Relaxed crystal structures

Zr3SnO8 (Cmmm), relaxed in r2SCAN:
{"group": "Cmmm", "cell": {"a": 6.832, "b": 6.873, "c": 6.491}, "sites": [["Zr", "4k", 0, 0, 0.2488], ["Sn", "2b", 0.5, 0, 0], ["Zr", "2c", 0.5, 0, 0.5], ["O", "4g", 0.1973, 0, 0], ["O", "4h", 0.1937, 0, 0.5], ["O", "8n", 0, 0.3063, 0.2465]]}
